Relaxed structures: amorphous Al38Y32Si30 oxynitride with 13% N

A learned potential made each cell by melting and quenching, and DFT then relaxed it at 0 K.

A cell of the glass, with its volume free (Al15N8O54Si12Y13), relaxed in r2SCAN+rVV10:
102
Lattice="10.8921 0 0 0 10.8921 0 0 0 10.8921" pbc="T T T"
Al 0.604 4.312 0.077
O 4.874 3.996 0.215
Al 4.772 9.522 0.219
O 10.455 5.776 0.523
O 8.638 7.452 0.538
N 0.217 2.603 0.636
Y 7.891 9.497 0.562
N 1.305 10.824 0.605
O 7.724 5.047 0.716
Y 4.894 1.625 0.775
Si 9.474 2.046 0.798
N 9.429 0.36 0.87
O 1.885 5.02 0.977
O 5.867 8.454 1.093
Y 5.962 6.191 1.218
Si 1.352 1.472 1.272
O 1.877 7.701 1.282
O 2.809 2.161 1.353
O 4.119 10.383 1.601
Al 8.864 6.137 1.788
Al 0.985 6.318 1.895
O 6.494 0.772 2.065
O 8.911 2.364 2.359
Y 3.264 4.045 2.426
Y 2.186 9.68 2.479
O 7.959 9.547 2.721
O 10.508 7.068 2.808
O 0.843 1.17 2.875
O 5.127 2.926 2.923
O 9.508 4.847 2.883
O 4.86 5.485 2.901
O 7.495 6.62 2.875
Y 9.441 0.062 3.218
Y 5.795 9.622 3.179
Al 6.406 1.875 3.391
O 1.947 5.735 3.406
O 3.457 8.165 3.546
Si 8.955 3.531 3.566
O 10.75 9.408 3.869
O 7.332 3.354 4.035
Al 5.726 4.493 4.063
O 2.813 0.05 4.175
Si 1.749 1.235 4.304
O 2.511 2.723 4.266
Si 2.68 6.999 4.311
Si 10.541 7.861 4.283
Al 7.568 6.963 4.588
O 6.426 0.645 4.699
N 9.968 3.337 4.879
O 1.163 7.464 4.907
O 6.542 8.409 4.944
Y 0.341 5.162 5.132
O 6.558 5.62 5.257
N 9.39 7.05 5.322
O 8.87 1.019 5.353
O 4.814 3.849 5.466
O 3.461 6.274 5.477
N 0.662 1.081 5.574
Al 3.228 3.213 5.831
Si 10.19 2.011 5.875
Si 7.401 0.768 6.02
O 1.734 3.969 6.425
Al 6.692 8.835 6.668
Y 6.631 3.991 6.857
Y 4.921 6.707 6.935
O 6.757 1.853 7.031
O 7.438 10.359 6.95
O 3.691 2.17 7.181
Al 8.884 6.619 7.193
O 7.282 7.313 7.228
O 0.646 6.004 7.337
O 9.963 2.214 7.453
O 8.46 4.884 7.463
N 5.116 8.919 7.51
Y 0.98 10.878 7.544
O 0.529 8.754 7.564
O 2.821 7.405 7.903
Si 1.175 7.389 8.022
O 3.006 10.543 8.035
Y 5.194 0.363 8.13
Al 1.372 4.51 8.058
Al 3.555 8.948 8.344
O 1.476 2.037 8.645
O 5.47 4.982 8.57
Si 3.037 2.473 8.674
O 9.447 6.811 8.873
N 2.907 4.162 9.047
Al 10.563 2.263 9.122
O 10.533 0.472 9.324
O 0.056 4.126 9.261
O 4.127 1.718 9.595
Y 8.651 4.863 9.686
O 1.088 7.138 9.684
Si 4.312 4.79 9.79
O 3.513 8.799 10.13
O 8.939 2.667 10.247
O 5.838 10.623 10.233
O 4.04 6.284 10.447
Al 10.146 7.386 10.372
O 10.216 9.106 10.508
Al 2.623 7.345 10.636
Si 10.706 10.604 10.77

A cell of the glass, with its volume free (Al15N8O54Si12Y13), relaxed in r2SCAN+rVV10:
102
Lattice="10.8213 0 0 0 10.8213 0 0 0 10.8213" pbc="T T T"
O 9.541 8.936 0.009
Al 9.338 6.943 0.285
N 0.713 0.377 0.396
Y 6.75 4.49 0.405
Al 3.032 7.377 0.446
O 2.899 2.097 0.513
O 1.497 8.49 0.693
N 6.595 8.338 0.752
Al 5.041 9.281 0.942
O 0.357 3.533 1.03
O 8.261 3.153 1.212
O 3.117 5.62 1.358
O 5.635 5.89 1.687
N 8.189 6.275 1.701
O 10.525 7.16 1.754
O 3.973 8.078 1.809
O 4.815 3.562 1.858
Si 6.731 7.13 1.901
O 9.426 1.1 2.017
Al 0.217 0.396 2.145
Y 4.277 1.314 2.097
Si 0.822 8.288 2.188
Si 4.351 5.065 2.263
Si 8.598 2.365 2.581
O 5.389 10.225 2.557
O 0.102 9.612 2.717
Al 0.539 3.338 2.754
Al 9.299 6.841 2.999
O 2.808 10.644 3.136
O 0.929 1.646 3.181
O 1.747 7.658 3.334
O 6.359 7.563 3.421
O 9.674 3.3 3.493
O 7.374 1.947 3.555
O 1.623 4.351 3.604
Y 3.731 8.799 3.771
O 4.229 5.197 3.909
O 8.792 8.226 3.96
Y 6.924 9.727 4.041
O 10.124 5.916 4.216
Al 2.093 0.903 4.304
N 3.514 2.118 4.377
Al 3.048 3.918 4.504
O 7.549 4.518 4.649
Al 9.282 4.533 4.754
Al 7.093 2.849 5.063
Y 1.198 6.593 5.225
O 5.694 0.488 5.343
Y 6.159 6.236 5.308
Si 4.635 1.696 5.591
Si 9.02 8.27 5.607
N 5.433 8.438 5.618
O 5.524 3.098 5.776
O 2.764 8.109 5.762
O 1.507 0.469 5.884
O 10.61 8.17 5.999
O 2.442 4.268 6.104
N 8.444 9.787 6.07
O 8.256 6.941 6.251
O 8.015 2.317 6.437
O 9.769 4.232 6.426
Si 4.117 8.123 6.675
Y 10.668 10.25 7.005
O 3.996 1.647 7.087
O 10.511 1.771 7.194
Si 9.315 2.826 7.227
N 4.202 6.405 7.204
Y 6.474 9.907 7.185
Y 1.917 2.207 7.399
O 6.591 5.129 7.452
Al 2.78 5.263 7.532
O 1.233 6.141 7.488
O 4.172 9.39 7.747
Y 8.86 5.706 8.044
Y 5.386 3.085 8.179
Si 5.489 6.07 8.285
O 6.276 0.923 8.429
O 6.057 7.559 8.463
O 3.141 3.876 8.581
O 8.998 3.425 8.743
O 0.825 8.818 8.809
Al 0.999 7.07 8.962
O 7.688 9.247 9.046
O 2.529 0.388 9.186
O 9.891 10.819 9.166
Al 3.873 10.044 9.362
O 1.065 2.453 9.529
O 5.29 5.14 9.596
O 10.343 6.425 9.69
O 2.291 6.383 9.932
Al 6.932 7.876 9.897
O 7.905 6.39 9.958
Si 8.695 10.083 9.96
Si 6.284 0.956 10.065
O 6.15 2.578 10.263
O 3.922 8.582 10.297
Si 1.865 1.27 10.398
Al 0.451 9.566 10.365
O 7.836 0.514 10.613
Y 9.835 2.188 10.565
N 5.021 0.04 10.685
Y 2.197 4.229 10.674

A cell of the glass, with its volume free (Al15N8O54Si12Y13), relaxed in r2SCAN+rVV10:
102
Lattice="10.9326 0 0 0 10.9326 0 0 0 10.9326" pbc="T T T"
Y 9.199 6.662 0.147
Si 2.444 6.005 0.304
Y 10.549 2.645 0.356
O 9.363 4.499 0.478
Y 7.353 3.621 0.671
O 1.374 7.143 0.82
Y 5.665 7.25 0.789
O 6.487 1.638 0.87
O 2.702 4.928 1.488
Al 4.197 4.001 1.56
Al 2.346 2.048 1.709
N 5.665 4.998 1.695
Y 7.581 0.056 2.055
O 9.363 1.353 2.06
O 7.64 6.52 2.084
O 10.02 7.297 2.184
Si 0.657 7.739 2.158
O 6.86 8.806 2.41
O 0.882 9.318 2.356
N 0.78 2.449 2.485
N 3.896 2.458 2.478
N 4.352 7.932 2.456
O 5.19 10.657 2.591
Si 6.737 5.371 2.915
O 7.809 4.106 3.042
Al 8.444 7.922 2.952
Si 5.365 9.109 3.02
Si 10.495 1.539 3.217
O 9.05 9.599 3.312
Al 4.95 1.294 3.398
O 1.472 7.069 3.451
O 6.718 1.521 3.726
Al 3.115 7.665 3.692
Al 0.971 9.793 4.007
Al 7.927 2.703 4.112
O 0.274 0.448 4.259
O 9.682 2.472 4.319
O 2.698 9.431 4.341
O 6.413 5.863 4.418
Y 0.851 3.734 4.561
O 8.537 7.525 4.735
O 5.309 9.118 4.737
O 4.104 0.606 4.91
Al 9.339 9.08 4.967
O 10.617 5.402 5.129
O 3.43 7.12 5.322
Si 3.966 9.954 5.264
O 0.154 8.963 5.364
Y 8.514 5.422 5.549
O 7.51 3.382 5.655
O 2.391 4.696 5.683
Y 1.308 6.717 5.914
O 8.763 10.261 6.038
O 4.577 2.985 6.208
Y 5.412 6.944 6.157
O 0.659 2.525 6.455
Al 6.242 2.659 6.593
Y 10.748 0.341 6.82
O 3.721 9.808 6.845
Al 3.528 4.195 6.893
O 6.188 0.941 6.968
Al 7.695 0.082 7.126
Y 3.675 1.126 7.191
O 7.071 5.873 7.165
O 8.884 1.346 7.577
O 0.666 4.899 7.683
O 4.389 5.444 7.765
Si 1.017 3.276 7.864
O 1.628 0.55 8.08
O 5.609 8.009 8.07
O 6.46 3.332 8.195
O 8.788 4.422 8.21
N 1.589 7.421 8.177
N 2.677 3.154 8.262
Si 7.208 4.778 8.347
O 7.301 9.98 8.478
Al 9.113 2.741 8.594
O 10.206 9.841 8.663
Si 0.848 6.039 8.831
Y 3.5 8.501 8.947
O 10.861 2.775 8.974
Si 6.535 8.74 9.203
O 4.378 1.372 9.276
O 10.397 6.764 9.282
Al 0.402 8.501 9.315
Al 4.68 5.249 9.512
Al 1.444 0.332 9.847
Si 3.316 2.534 9.775
O 6.514 5.222 9.793
Y 6.532 0.861 9.856
O 1.827 9.544 9.913
O 8.376 2.321 10.099
O 1.507 5.23 10.097
O 7.41 7.751 10.162
O 5.395 9.394 10.202
Si 9.703 10.177 10.269
N 3.841 6.605 10.439
O 4.225 3.742 10.489
O 10.743 0.475 10.586
N 2.148 1.833 10.812
O 10.252 8.752 10.834
O 8.244 10.524 10.859

A cell of the glass, with its volume free (Al16N8O54Si12Y12), relaxed in r2SCAN+rVV10:
102
Lattice="10.8604 0 0 0 10.8604 0 0 0 10.8604" pbc="T T T"
Si 1.502 1.316 0.108
Si 8.701 5.252 0.16
O 1.476 2.926 0.343
Y 5.888 0.998 0.52
O 0.583 7.351 0.639
O 3.741 5.102 0.677
O 4.811 2.9 0.759
Y 1.456 5.171 1.001
O 7.334 5.231 1.048
O 9.503 10.022 1.023
Al 9.702 0.942 1.087
O 9.897 4.582 1.075
O 6.824 9.563 1.103
Y 4.846 8.374 1.231
O 4.41 10.594 1.252
O 7.959 1.13 1.498
O 1.617 0.455 1.551
Si 4.139 3.96 1.871
Al 8.091 10.284 2.103
O 10.365 2.082 2.286
Al 0.17 7.557 2.325
Al 3.032 10.444 2.283
Al 9.491 3.584 2.526
O 6.162 7.141 2.484
O 2.688 3.61 2.556
O 3.018 8.718 2.575
Al 6.768 5.421 2.739
O 1.455 6.455 2.919
O 9.519 6.874 2.905
O 7.819 3.635 2.955
N 5.195 4.543 3.016
O 0.26 9.03 3.225
Y 1.472 1.945 3.452
O 3.307 0.64 3.708
O 5.89 1.51 3.823
Al 2.455 7.597 3.845
N 8.531 9.797 3.771
O 10.117 4.492 3.964
O 5.28 9.817 4.048
Y 6.857 8.374 4.098
Al 7.254 2.519 4.18
Si 9.347 5.979 4.217
Si 10.122 9.719 4.285
Si 4.82 0.449 4.455
Al 4.367 5.025 4.517
N 7.656 5.976 4.453
O 3.873 6.739 4.559
O 0.251 0.161 4.837
O 8.629 1.785 5.036
O 1.007 2.955 5.272
O 1.776 8.13 5.305
O 3.75 3.695 5.428
O 6.805 3.616 5.545
Al 0.036 4.449 5.725
O 10.084 6.204 5.657
Si 7.031 5.21 5.822
O 5.452 5.611 5.993
O 10.084 9.205 5.95
O 4.637 0.771 6.052
Al 4.576 7.174 6.165
O 6.046 8.247 6.217
Al 2.31 3.444 6.368
Si 9.097 1.978 6.545
Si 0.226 10.543 6.469
O 9.645 3.54 6.793
Y 5.197 2.856 6.949
N 1.423 4.912 6.875
Al 2.03 8.25 6.967
O 7.074 10.614 7.14
O 7.789 5.522 7.22
N 10.092 0.823 7.309
N 1.526 10.009 7.391
Y 9.6 7.548 7.492
Si 6.491 9.134 7.512
O 7.758 2.177 7.594
O 3.033 2.397 7.579
N 3.6 7.573 7.565
Y 3.438 0.174 7.988
Al 8.869 4.481 8.138
O 0.947 7.36 8.184
O 7.678 8.326 8.242
Si 7.129 0.855 8.347
Si 1.008 5.658 8.286
O 10.215 5.543 8.454
O 5.286 9.465 8.556
O 4.947 4.077 8.712
Al 9.888 0.198 9.028
O 5.706 1.298 8.965
Al 4.362 8.008 9.12
O 10.041 9.308 9.135
O 8.14 0.348 9.521
O 1.768 5.155 9.614
Y 3.116 3.218 9.653
O 8.208 4.274 9.757
N 2.638 0.908 9.868
Y 1.172 8.796 10.092
O 5.592 7.252 10.156
Y 5.746 5.127 10.339
O 3.259 8.538 10.347
O 10.721 0.999 10.449
Y 8.198 8.719 10.416
O 8.902 6.745 10.491

A cell of the glass, with its volume free (Al15N8O54Si12Y13), relaxed in r2SCAN+rVV10:
102
Lattice="10.8587 0 0 0 10.8587 0 0 0 10.8587" pbc="T T T"
Y 8.747 3.589 0.086
N 3.364 7.627 0.089
O 2.001 10.531 0.138
O 7.824 0.047 0.41
Si 10.136 6.528 0.528
Al 7.19 6.615 0.494
O 6.25 8.065 0.654
O 10.402 4.965 0.901
Al 2.689 9.128 0.897
O 4.831 4.467 1.075
O 9.618 1.835 1.278
Y 0.912 0.976 1.389
O 7.047 2.921 1.492
N 10.197 10.114 1.588
Si 8.987 0.381 1.669
O 1.41 3.209 1.752
Y 3.462 6.057 1.784
Y 6.013 10.09 1.796
O 9.894 7.294 1.935
Si 6.209 4.285 1.957
N 7.272 5.596 1.996
O 3.902 9.833 2.071
Al 0.416 4.51 2.444
N 1.739 8.746 2.52
Al 10.772 8.726 2.572
O 1.57 5.748 2.796
Al 6.921 1.98 3.037
O 5.41 1.06 3.064
N 8.137 0.489 3.152
O 2.111 0.558 3.337
Si 2.784 9.885 3.288
O 5.62 3.629 3.356
O 6.427 8.553 3.411
Y 8.13 7.116 3.476
O 9.996 4.275 3.583
O 4.053 6.728 3.806
Y 3.691 2.209 3.867
O 10.434 8.015 4.182
O 7.75 3.012 4.312
Al 4.972 8.169 4.347
Y 1.763 7.262 4.445
Si 8.932 0.498 4.728
N 3.488 9.28 4.681
O 9.9 1.894 4.839
Si 9.292 3.443 4.767
Al 6.219 3.667 5.107
O 10.154 10.338 5.161
O 4.395 3.738 5.411
O 6.661 5.343 5.355
O 1.355 3.188 5.531
O 8.506 7.425 5.619
O 2.23 5.645 5.847
O 7.873 0.351 5.913
Y 1.047 1.114 5.944
N 3.347 1.199 5.857
Al 10.048 8.621 5.888
O 5.472 7.732 5.966
Y 4.412 5.844 6.133
Al 3.922 10.34 6.121
N 9.172 4.367 6.198
Al 8.061 5.827 6.289
O 6.133 2.421 6.409
O 0.963 8.342 6.354
Si 1.805 4.286 6.643
O 5.554 10.383 6.7
Al 4.248 2.522 6.825
Al 6.619 0.866 7.059
Y 7.031 8.755 7.136
O 9.31 8.883 7.537
O 3.063 9.629 7.512
O 3.041 3.735 7.583
O 10.098 2.346 7.675
Si 9.929 4.016 7.69
O 0.595 4.616 7.684
Si 1.884 8.515 7.71
O 7.575 6.46 7.817
O 5.199 5.186 8.082
O 1.244 0.905 8.197
O 2.494 7.081 8.205
O 4.737 1.901 8.462
O 7.281 10.792 8.536
Si 6.298 6.163 8.727
Si 10.822 1.556 8.901
O 5.739 7.707 8.883
O 1.012 9.102 8.907
O 9.234 4.487 9.032
Y 3.297 0.411 9.325
O 9.693 0.458 9.49
Y 9.962 8.943 9.552
Si 8.009 0.724 9.73
O 7.648 2.249 9.683
Y 4.475 3.709 9.685
Al 2.144 6.705 9.888
O 0.313 2.549 10.148
O 6.59 5.462 10.153
Al 4.961 8.376 10.32
O 4.804 10.095 10.448
O 2.985 2.335 10.521
O 2.429 5.024 10.457
O 0.484 7.119 10.498
O 8.783 7.004 10.59
Al 1.697 3.464 10.839

A cell of the glass, with its volume free (Al15N8O54Si12Y13), relaxed in r2SCAN+rVV10:
102
Lattice="10.8277 0 0 0 10.8277 0 0 0 10.8277" pbc="T T T"
Y 10.424 1.505 0.246
N 1.782 1.612 0.314
O 0.141 10.17 0.547
O 9.94 7.853 0.598
O 6.359 0.515 0.746
Si 3.061 0.663 0.814
Si 4.943 6.211 0.788
O 8.474 2.459 0.912
O 3.829 7.46 0.899
N 4.087 1.885 1.244
Si 5.715 1.965 1.152
Al 0.013 5.002 1.331
O 6.342 6.64 1.436
O 0.061 3.285 1.67
O 1.713 5.521 1.661
O 4.332 5.052 1.796
Y 2.603 3.403 2.044
Y 6.763 9.484 1.953
O 2.426 10.618 2.133
Si 9.965 7.611 2.246
Al 0.648 10.218 2.279
O 9.89 5.998 2.399
O 10.738 0.936 2.587
Al 7.942 1.991 2.586
N 6.295 2.747 2.554
Y 2.763 7.221 2.92
O 8.544 8.191 2.858
N 0.518 8.45 2.909
O 7.911 0.306 3.133
Y 6.328 5.314 3.202
O 4.948 9.919 3.314
Al 10.653 2.504 3.377
Al 3.404 10.73 3.639
O 8.916 2.832 3.818
O 1.017 3.74 3.822
N 3.462 1.808 4.082
Al 5.312 2.4 4.112
O 4.701 6.886 4.143
O 2.662 9.229 4.456
O 2.154 5.904 4.59
Al 8.299 7.849 4.597
O 5.338 4.099 4.71
Al 0.756 8.78 4.801
Al 7.511 0.094 4.854
O 7.476 6.318 4.895
O 7.222 9.176 5.029
Si 1.301 4.628 5.116
O 0.116 10.337 5.108
N 6.14 1.214 5.216
O 9.924 7.768 5.232
O 10.729 2.065 5.345
Y 4.99 8.886 5.345
Al 9.008 2.466 5.592
Si 2.969 2.148 5.694
Y 4.052 5.476 5.719
O 2.428 3.736 5.942
O 8.5 0.856 6.138
Si 0.418 0.69 6.163
O 0.218 5.142 6.187
N 2.074 0.918 6.387
O 1.226 7.888 6.359
Al 10.578 6.834 6.554
O 4.306 2.385 6.673
Si 5.47 1.128 6.751
O 8.692 3.661 6.77
Y 7.438 5.43 6.895
O 3.929 7.489 6.879
N 4.738 10.467 7.118
Si 2.428 7.888 7.496
O 10.538 0.505 7.606
O 5.214 5.138 7.584
Al 3.04 0.055 7.696
O 9.387 6.387 7.754
Al 8.817 0.475 7.898
O 6.769 7.142 8.067
O 6.169 1.633 8.162
O 2.072 6.551 8.318
O 2.406 9.318 8.262
O 7.835 9.936 8.295
Y 10.127 4.332 8.471
Al 5.132 6.78 8.533
O 3.136 1.469 8.846
Y 4.802 3.33 8.833
O 0.538 2.645 9.128
O 10.419 8.791 9.077
Y 8.379 8.03 9.272
O 4.628 8.274 9.32
O 8.637 1.556 9.401
Y 5.959 10.279 9.397
O 8.185 4.151 9.504
Si 2.034 2.361 9.664
O 2.839 3.789 9.837
O 4.799 5.724 10.049
Si 7.845 2.759 10.224
Y 2.159 5.849 10.324
O 0.079 5.213 10.393
Al 3.356 8.682 10.403
Si 0.179 8.766 10.532
O 6.212 2.834 10.572
O 1.686 8.155 10.682
O 7.064 8.943 10.736
O 3.747 10.326 10.737
